Relaxed structures from a DFT study of Nb on Mo's site at the 1/2⟨111⟩ 71° mixed dislocation in Mo (Im-3m)

They can include metastable forms and reference structures, such as a clean host or a free molecule. Learned potentials proposed many of the starting structures, and made any amorphous part.

The defect in the dipole's cell (Mo608Nb), relaxed in PBEsol with the first 420 atoms held:
609
Lattice="37.2058 0 -0.4518 1.2365 31.0146 0.4354 0 0 8.1315" pbc="T T T"
Mo 36.503 13.11 -0.17
Mo 32.739 15.192 -0.154
Mo 32.927 1.933 -0.083
Mo 28.993 4.07 -0.117
Mo 36.82 4.25 -0.085
Mo 21.181 4.267 -0.144
Mo 25.13 6.333 -0.12
Mo 32.86 6.316 -0.112
Mo 17.371 6.608 -0.111
Mo 28.992 8.49 -0.117
Mo 36.648 8.634 -0.127
Mo 21.357 8.67 -0.1
Mo 32.789 10.741 -0.128
Mo 25.204 10.775 -0.101
Mo 28.992 12.929 -0.115
Mo 21.506 13.174 -0.055
Mo 13.905 9.036 0.001
Mo 17.725 11.089 -0.047
Mo 14.124 13.567 0.037
Mo 17.855 15.637 0.018
Mo 10.41 11.468 0.111
Mo 10.399 15.875 0.106
Mo 6.924 9.01 0.228
Mo 6.688 13.537 0.182
Mo 2.95 15.581 0.2
Mo 3.434 6.584 0.337
Mo 3.089 11.046 0.273
Mo 3.693 2.279 0.429
Mo 7.634 4.643 0.438
Mo 38.205 30.953 0.424
Mo 7.77 0.3 0.521
Mo 15.705 0.194 0.643
Mo 11.747 2.535 0.604
Mo 15.888 4.507 0.737
Mo 11.963 6.821 0.708
Mo 35.222 15.301 0.719
Mo 35.569 2.031 0.842
Mo 31.592 4.093 0.797
Mo 23.794 4.17 0.767
Mo 27.705 6.286 0.785
Mo 35.445 6.386 0.794
Mo 19.969 6.503 0.786
Mo 31.546 8.502 0.784
Mo 23.896 8.584 0.795
Mo 16.336 8.886 0.841
Mo 27.727 10.72 0.792
Mo 35.31 10.815 0.764
Mo 20.198 10.967 0.831
Mo 31.505 12.939 0.774
Mo 23.987 13.062 0.827
Mo 16.582 13.432 0.902
Mo 5.072 28.987 0.946
Mo 9.275 9.206 1.041
Mo 12.848 11.391 0.952
Mo 9.16 13.642 1.036
Mo 12.898 15.846 0.98
Mo 16.654 17.957 0.961
Mo 9.136 18.08 1.014
Mo 5.331 20.204 1.024
Mo 12.914 20.298 0.997
Mo 1.457 22.284 1.022
Mo 9.094 22.517 1.004
Mo 5.196 24.632 0.994
Mo 12.935 24.733 1.003
Mo 1.182 26.657 0.961
Mo 9.049 26.926 0.991
Mo 12.955 29.146 1.013
Mo 5.542 11.198 1.137
Mo 5.418 15.718 1.07
Mo 1.664 17.777 1.082
Mo 6.079 6.699 1.244
Mo 1.978 8.735 1.219
Mo 1.771 13.242 1.159
Mo 2.253 4.361 1.279
Mo 2.436 0.066 1.365
Mo 6.379 2.417 1.367
Mo 36.948 28.74 1.36
Mo 10.411 0.344 1.469
Mo 10.405 4.759 1.465
Mo 37.551 19.973 1.516
Mo 37.207 24.435 1.452
Mo 14.434 2.425 1.569
Mo 37.691 15.438 1.589
Mo 26.396 4.1 1.68
Mo 34.199 4.157 1.712
Mo 18.549 4.379 1.656
Mo 30.28 6.28 1.691
Mo 22.553 6.41 1.687
Mo 14.726 6.717 1.691
Mo 26.442 8.519 1.693
Mo 34.1 8.553 1.686
Mo 18.83 8.77 1.719
Mo 30.258 10.707 1.687
Mo 22.694 10.862 1.719
Mo 26.483 12.975 1.71
Mo 34.012 13.005 1.66
Mo 15.277 11.234 1.798
Mo 19.039 13.299 1.776
Mo 11.562 9.219 1.891
Mo 11.65 13.653 1.893
Mo 7.902 15.827 1.942
Mo 15.384 15.757 1.855
Mo 11.649 18.09 1.903
Mo 15.437 20.244 1.889
Mo 7.852 20.278 1.916
Mo 3.993 22.384 1.915
Mo 11.648 22.529 1.905
Mo 7.78 24.703 1.9
Mo 3.821 26.769 1.873
Mo 11.648 26.949 1.905
Mo 7.714 29.086 1.871
Mo 15.577 29.082 1.937
Mo 7.973 11.368 1.982
Mo 4.231 13.387 2.03
Mo 4.138 17.908 1.959
Mo 0.83 6.478 2.149
Mo 4.482 8.855 2.097
Mo 0.609 10.919 2.105
Mo 1.02 2.149 2.216
Mo 4.919 4.491 2.198
Mo 8.834 6.815 2.218
Mo 35.532 30.827 2.206
Mo 5.109 0.192 2.293
Mo 9.07 2.532 2.331
Mo 13.05 0.301 2.416
Mo 17.114 2.289 2.507
Mo 13.177 4.653 2.495
Mo 36.503 13.11 2.54
Mo 36.41 17.632 2.47
Mo 32.927 1.933 2.628
Mo 28.993 4.07 2.593
Mo 36.82 4.25 2.625
Mo 21.181 4.267 2.567
Mo 25.13 6.333 2.59
Mo 32.86 6.316 2.599
Mo 17.371 6.608 2.6
Mo 28.992 8.49 2.594
Mo 36.648 8.634 2.584
Mo 21.357 8.67 2.61
Mo 32.789 10.741 2.583
Mo 25.204 10.775 2.61
Mo 28.992 12.929 2.596
Mo 32.739 15.192 2.556
Mo 13.905 9.036 2.712
Mo 17.725 11.089 2.663
Mo 21.506 13.174 2.656
Mo 14.124 13.567 2.748
Mo 17.855 15.637 2.729
Mo 2.414 28.87 2.735
Mo 10.41 11.467 2.822
Mo 10.399 15.875 2.816
Mo 6.629 18.014 2.839
Mo 14.158 18.044 2.789
Mo 2.826 20.1 2.846
Mo 10.383 20.311 2.812
Mo 6.541 22.465 2.813
Mo 14.199 22.5 2.805
Mo 2.604 24.541 2.802
Mo 10.36 24.739 2.807
Mo 6.441 26.862 2.786
Mo 14.244 26.919 2.819
Mo 10.339 29.147 2.796
Mo 6.924 9.01 2.939
Mo 6.688 13.537 2.893
Mo 2.95 15.581 2.911
Mo 3.434 6.584 3.047
Mo 3.089 11.046 2.983
Mo 3.693 2.279 3.139
Mo 7.634 4.643 3.148
Mo 38.205 30.953 3.135
Mo 7.77 0.3 3.232
Mo 11.747 2.535 3.315
Mo 15.705 0.194 3.353
Mo 15.888 4.507 3.448
Mo 11.963 6.821 3.419
Mo 35.222 15.301 3.429
Mo 31.592 4.093 3.508
Mo 23.794 4.17 3.477
Mo 27.705 6.286 3.495
Mo 35.445 6.386 3.505
Mo 19.969 6.503 3.497
Mo 31.546 8.502 3.495
Mo 23.896 8.584 3.505
Mo 27.727 10.72 3.502
Mo 35.31 10.815 3.475
Mo 20.198 10.967 3.542
Mo 31.505 12.939 3.485
Mo 23.987 13.062 3.537
Mo 35.569 2.031 3.553
Mo 16.336 8.886 3.552
Mo 16.582 13.432 3.612
Mo 12.848 11.391 3.662
Mo 9.16 13.642 3.746
Mo 12.898 15.846 3.691
Mo 16.654 17.957 3.672
Mo 9.136 18.08 3.725
Mo 5.331 20.204 3.735
Mo 12.914 20.298 3.707
Mo 1.457 22.284 3.732
Mo 9.094 22.517 3.714
Mo 5.196 24.632 3.704
Mo 12.935 24.733 3.714
Mo 1.182 26.657 3.671
Mo 9.049 26.926 3.701
Mo 5.072 28.987 3.657
Mo 12.955 29.146 3.724
Mo 9.274 9.205 3.752
Mo 5.542 11.198 3.848
Mo 5.418 15.718 3.78
Mo 1.664 17.777 3.792
Mo 1.978 8.735 3.929
Mo 1.771 13.242 3.869
Mo 2.253 4.361 3.99
Mo 6.079 6.699 3.954
Mo 2.436 0.066 4.075
Mo 6.379 2.417 4.078
Mo 36.948 28.74 4.071
Mo 10.411 0.344 4.179
Mo 10.405 4.759 4.176
Mo 37.551 19.973 4.227
Mo 37.207 24.435 4.163
Mo 14.434 2.425 4.279
Mo 37.691 15.438 4.299
Mo 26.396 4.1 4.39
Mo 34.199 4.157 4.423
Mo 18.549 4.379 4.367
Mo 30.28 6.28 4.402
Mo 22.553 6.41 4.398
Mo 14.726 6.717 4.402
Mo 26.442 8.519 4.404
Mo 34.1 8.553 4.396
Mo 18.83 8.77 4.429
Mo 30.258 10.707 4.397
Mo 22.694 10.862 4.429
Mo 26.483 12.975 4.42
Mo 34.012 13.005 4.37
Mo 15.277 11.234 4.509
Mo 19.039 13.299 4.487
Mo 11.562 9.219 4.602
Mo 11.65 13.653 4.603
Mo 15.384 15.757 4.565
Mo 11.649 18.09 4.613
Mo 15.437 20.244 4.6
Mo 7.852 20.278 4.627
Mo 3.993 22.384 4.626
Mo 11.648 22.529 4.616
Mo 7.78 24.703 4.61
Mo 3.821 26.769 4.584
Mo 11.648 26.949 4.616
Mo 7.714 29.086 4.581
Mo 15.577 29.082 4.647
Mo 7.973 11.368 4.693
Mo 4.231 13.387 4.741
Mo 7.902 15.827 4.653
Mo 4.138 17.908 4.669
Mo 4.482 8.855 4.808
Mo 0.609 10.919 4.816
Mo 1.02 2.149 4.926
Mo 4.919 4.491 4.909
Mo 0.83 6.478 4.86
Mo 8.834 6.815 4.928
Mo 35.532 30.827 4.917
Mo 5.109 0.192 5.004
Mo 9.07 2.532 5.041
Mo 13.05 0.301 5.126
Mo 17.114 2.289 5.218
Mo 13.177 4.653 5.205
Mo 36.41 17.632 5.18
Mo 32.927 1.933 5.338
Mo 28.993 4.07 5.304
Mo 36.82 4.25 5.336
Mo 21.181 4.267 5.277
Mo 25.13 6.333 5.301
Mo 32.86 6.316 5.309
Mo 17.371 6.608 5.31
Mo 28.992 8.49 5.304
Mo 36.648 8.634 5.294
Mo 21.357 8.67 5.321
Mo 32.788 10.741 5.293
Mo 25.204 10.775 5.32
Mo 28.992 12.929 5.307
Mo 36.503 13.11 5.251
Mo 32.739 15.192 5.267
Mo 13.905 9.036 5.422
Mo 17.725 11.089 5.374
Mo 21.506 13.174 5.366
Mo 17.855 15.637 5.439
Mo 2.414 28.87 5.445
Mo 10.41 11.467 5.532
Mo 14.124 13.567 5.459
Mo 10.399 15.875 5.527
Mo 14.158 18.044 5.5
Mo 10.383 20.311 5.522
Mo 6.541 22.465 5.524
Mo 14.199 22.5 5.516
Mo 2.604 24.541 5.512
Mo 10.36 24.739 5.518
Mo 6.441 26.862 5.497
Mo 14.244 26.919 5.529
Mo 10.339 29.147 5.507
Mo 6.924 9.01 5.649
Mo 6.688 13.537 5.603
Mo 2.95 15.581 5.621
Mo 6.629 18.014 5.55
Mo 2.826 20.1 5.556
Mo 3.089 11.046 5.694
Mo 3.693 2.279 5.85
Mo 3.434 6.584 5.758
Mo 38.205 30.953 5.845
Mo 7.77 0.3 5.942
Mo 7.634 4.642 5.859
Mo 11.747 2.535 6.025
Mo 15.705 0.194 6.064
Mo 11.963 6.821 6.129
Mo 35.222 15.301 6.14
Mo 31.592 4.093 6.218
Mo 23.794 4.17 6.188
Mo 15.888 4.507 6.158
Mo 27.705 6.286 6.206
Mo 35.445 6.386 6.215
Mo 19.969 6.503 6.207
Mo 31.546 8.502 6.205
Mo 23.896 8.584 6.216
Mo 27.727 10.72 6.213
Mo 35.31 10.815 6.185
Mo 31.505 12.939 6.195
Mo 23.987 13.062 6.248
Mo 35.569 2.031 6.263
Mo 16.336 8.886 6.262
Mo 20.198 10.967 6.252
Mo 16.582 13.432 6.323
Mo 12.848 11.39 6.373
Mo 12.898 15.846 6.401
Mo 16.654 17.957 6.382
Mo 9.136 18.08 6.435
Mo 5.331 20.204 6.445
Mo 12.914 20.298 6.418
Mo 1.457 22.284 6.443
Mo 9.094 22.517 6.425
Mo 5.196 24.632 6.415
Mo 12.935 24.733 6.424
Mo 1.182 26.657 6.382
Mo 9.049 26.926 6.412
Mo 5.072 28.987 6.367
Mo 12.955 29.146 6.434
Mo 9.274 9.206 6.463
Mo 9.16 13.642 6.457
Mo 5.418 15.718 6.491
Mo 1.664 17.777 6.503
Mo 1.978 8.735 6.64
Mo 5.542 11.198 6.558
Mo 1.771 13.242 6.58
Mo 2.253 4.361 6.7
Mo 6.079 6.699 6.665
Mo 2.436 0.066 6.786
Mo 6.379 2.417 6.789
Mo 36.948 28.74 6.781
Mo 10.411 0.344 6.89
Mo 10.405 4.758 6.887
Mo 37.551 19.973 6.937
Mo 37.207 24.435 6.873
Mo 14.434 2.425 6.99
Mo 37.691 15.438 7.009
Mo 26.396 4.1 7.101
Mo 34.199 4.157 7.134
Mo 18.549 4.379 7.078
Mo 30.28 6.28 7.113
Mo 22.553 6.41 7.109
Mo 14.726 6.717 7.113
Mo 26.442 8.519 7.115
Mo 34.1 8.553 7.107
Mo 18.83 8.77 7.14
Mo 30.258 10.707 7.108
Mo 22.694 10.862 7.14
Mo 26.483 12.975 7.131
Mo 34.012 13.005 7.081
Mo 15.277 11.234 7.22
Mo 19.039 13.299 7.198
Mo 11.562 9.219 7.313
Mo 11.65 13.653 7.314
Mo 15.384 15.757 7.276
Mo 11.649 18.09 7.324
Mo 15.437 20.244 7.311
Mo 7.852 20.278 7.338
Mo 3.993 22.384 7.337
Mo 11.648 22.529 7.327
Mo 7.78 24.703 7.321
Mo 3.821 26.769 7.295
Mo 11.648 26.949 7.327
Mo 7.714 29.086 7.292
Mo 7.973 11.368 7.404
Mo 7.902 15.827 7.364
Mo 4.138 17.908 7.38
Mo 15.577 29.082 7.358
Mo 4.482 8.855 7.519
Mo 0.609 10.919 7.527
Mo 4.231 13.387 7.452
Mo 1.02 2.149 7.637
Mo 4.919 4.491 7.62
Mo 0.83 6.478 7.571
Mo 8.834 6.815 7.639
Mo 35.532 30.827 7.627
Mo 5.109 0.192 7.715
Mo 13.05 0.301 7.837
Mo 9.07 2.532 7.752
Mo 17.114 2.289 7.929
Mo 13.177 4.653 7.916
Mo 36.41 17.632 7.89
Mo 14.158 18.044 8.211
Mo 10.383 20.311 8.233
Mo 6.541 22.465 8.235
Mo 14.199 22.5 8.227
Mo 2.604 24.541 8.223
Mo 10.36 24.739 8.229
Mo 6.441 26.862 8.208
Mo 14.244 26.919 8.24
Mo 2.414 28.87 8.156
Mo 10.339 29.147 8.218
Mo 6.629 18.014 8.261
Mo 2.826 20.1 8.267
Mo 25.064 1.937 -0.148
Mo 25.256 15.259 -0.067
Mo 21.6 17.718 0.012
Mo 25.358 19.772 -0.011
Mo 21.806 22.245 0.069
Nb 25.935 24.294 0.099
Mo 22.09 26.64 0.132
Mo 26.211 28.596 0.222
Mo 22.272 30.951 0.219
Mo 30.252 26.268 0.328
Mo 30.232 30.678 0.321
Mo 34.265 28.603 0.423
Mo 34.565 24.32 0.546
Mo 19.779 2.159 0.72
Mo 35.097 19.821 0.651
Mo 31.359 21.818 0.746
Mo 27.685 1.875 0.776
Mo 27.743 15.171 0.808
Mo 31.481 17.377 0.752
Mo 27.792 19.618 0.838
Mo 20.319 15.508 0.894
Mo 24.057 17.581 0.886
Mo 24.297 22.118 0.949
Mo 20.44 20.051 0.957
Mo 16.745 22.435 0.994
Mo 20.668 24.515 1.004
Mo 16.847 26.849 1.021
Mo 28.728 24.208 1.103
Mo 24.749 26.521 1.058
Mo 20.863 28.861 1.068
Mo 24.937 30.824 1.146
Mo 28.902 28.489 1.192
Mo 32.874 30.721 1.269
Mo 33.014 26.379 1.353
Mo 18.37 0.067 1.569
Mo 22.429 2.039 1.639
Mo 33.953 17.483 1.606
Mo 33.714 22.01 1.559
Mo 30.302 1.873 1.703
Mo 30.242 15.144 1.682
Mo 30.229 19.551 1.677
Mo 22.784 15.38 1.769
Mo 26.516 17.445 1.751
Mo 19.134 17.844 1.843
Mo 22.914 19.928 1.834
Mo 26.726 21.961 1.79
Mo 19.282 22.349 1.888
Mo 23.265 24.41 1.902
Mo 15.511 24.686 1.909
Mo 19.46 26.752 1.932
Mo 27.481 26.369 2.015
Mo 23.529 28.728 1.99
Mo 27.593 30.719 2.086
Mo 31.578 28.492 2.171
Mo 31.814 24.205 2.286
Mo 35.724 26.528 2.302
Mo 36.158 22.164 2.402
Mo 32.666 19.653 2.516
Mo 25.064 1.937 2.562
Mo 25.256 15.259 2.644
Mo 28.992 17.362 2.606
Mo 29.069 21.794 2.606
Mo 21.6 17.717 2.722
Mo 25.362 19.772 2.702
Mo 17.947 20.157 2.78
Mo 21.806 22.248 2.782
Mo 25.925 24.302 2.832
Mo 18.087 24.609 2.812
Mo 22.09 26.639 2.843
Mo 26.212 28.595 2.933
Mo 18.213 28.98 2.86
Mo 22.271 30.954 2.929
Mo 30.252 26.27 3.043
Mo 30.233 30.679 3.032
Mo 34.265 28.604 3.133
Mo 34.565 24.32 3.256
Mo 19.779 2.158 3.43
Mo 35.097 19.821 3.362
Mo 27.685 1.875 3.486
Mo 27.743 15.17 3.518
Mo 31.482 17.376 3.463
Mo 27.792 19.619 3.549
Mo 31.36 21.817 3.456
Mo 20.32 15.508 3.604
Mo 24.057 17.581 3.595
Mo 20.44 20.05 3.667
Mo 24.299 22.126 3.658
Mo 16.744 22.435 3.704
Mo 20.67 24.515 3.715
Mo 16.846 26.85 3.732
Mo 28.704 24.202 3.805
Mo 24.754 26.514 3.763
Mo 20.862 28.862 3.778
Mo 28.901 28.487 3.901
Mo 24.937 30.825 3.856
Mo 32.875 30.722 3.979
Mo 33.014 26.379 4.063
Mo 18.369 0.068 4.28
Mo 33.952 17.483 4.317
Mo 33.713 22.01 4.27
Mo 30.302 1.873 4.414
Mo 22.429 2.039 4.35
Mo 30.242 15.144 4.393
Mo 30.229 19.551 4.388
Mo 22.784 15.379 4.48
Mo 26.517 17.446 4.462
Mo 22.912 19.924 4.544
Mo 26.733 21.968 4.492
Mo 19.134 17.844 4.554
Mo 19.283 22.349 4.6
Mo 23.267 24.409 4.608
Mo 15.511 24.686 4.62
Mo 19.461 26.752 4.644
Mo 27.475 26.369 4.72
Mo 23.527 28.732 4.7
Mo 27.594 30.718 4.797
Mo 31.577 28.493 4.883
Mo 31.816 24.204 4.996
Mo 35.725 26.528 5.012
Mo 36.158 22.163 5.112
Mo 32.666 19.652 5.227
Mo 25.064 1.937 5.273
Mo 28.992 17.362 5.317
Mo 29.075 21.797 5.315
Mo 25.256 15.259 5.354
Mo 21.6 17.717 5.432
Mo 25.357 19.772 5.407
Mo 17.946 20.157 5.49
Mo 21.807 22.245 5.489
Mo 25.921 24.294 5.499
Mo 18.087 24.61 5.522
Mo 22.091 26.643 5.55
Mo 26.207 28.595 5.641
Mo 18.213 28.98 5.57
Mo 22.272 30.952 5.64
Mo 30.251 26.265 5.748
Mo 30.234 30.681 5.742
Mo 34.265 28.603 5.844
Mo 34.566 24.32 5.966
Mo 19.78 2.158 6.141
Mo 35.097 19.821 6.072
Mo 27.685 1.875 6.197
Mo 27.743 15.17 6.229
Mo 31.481 17.377 6.174
Mo 31.361 21.818 6.168
Mo 20.32 15.508 6.315
Mo 24.057 17.581 6.307
Mo 27.789 19.624 6.258
Mo 20.44 20.05 6.378
Mo 24.301 22.125 6.365
Mo 16.745 22.435 6.415
Mo 20.676 24.515 6.425
Mo 16.847 26.849 6.442
Mo 28.708 24.204 6.511
Mo 24.751 26.513 6.466
Mo 20.862 28.862 6.489
Mo 28.9 28.484 6.612
Mo 24.937 30.825 6.567
Mo 32.874 30.721 6.69
Mo 33.014 26.379 6.774
Mo 18.37 0.067 6.991
Mo 33.952 17.483 7.027
Mo 33.714 22.009 6.98
Mo 30.303 1.874 7.125
Mo 22.429 2.039 7.061
Mo 30.242 15.144 7.104
Mo 30.228 19.553 7.098
Mo 22.784 15.38 7.191
Mo 26.516 17.446 7.172
Mo 26.732 21.943 7.189
Mo 19.134 17.844 7.264
Mo 22.911 19.923 7.254
Mo 19.283 22.349 7.31
Mo 23.256 24.407 7.316
Mo 15.51 24.686 7.33
Mo 27.487 26.384 7.424
Mo 19.46 26.752 7.353
Mo 23.527 28.73 7.411
Mo 27.593 30.717 7.506
Mo 31.577 28.491 7.592
Mo 31.822 24.204 7.706
Mo 35.724 26.528 7.723
Mo 36.158 22.163 7.823
Mo 32.666 19.652 7.937
Mo 28.991 17.364 8.026
Mo 29.071 21.799 8.03
Mo 17.946 20.157 8.201
Mo 18.089 24.61 8.233
Mo 18.213 28.98 8.281
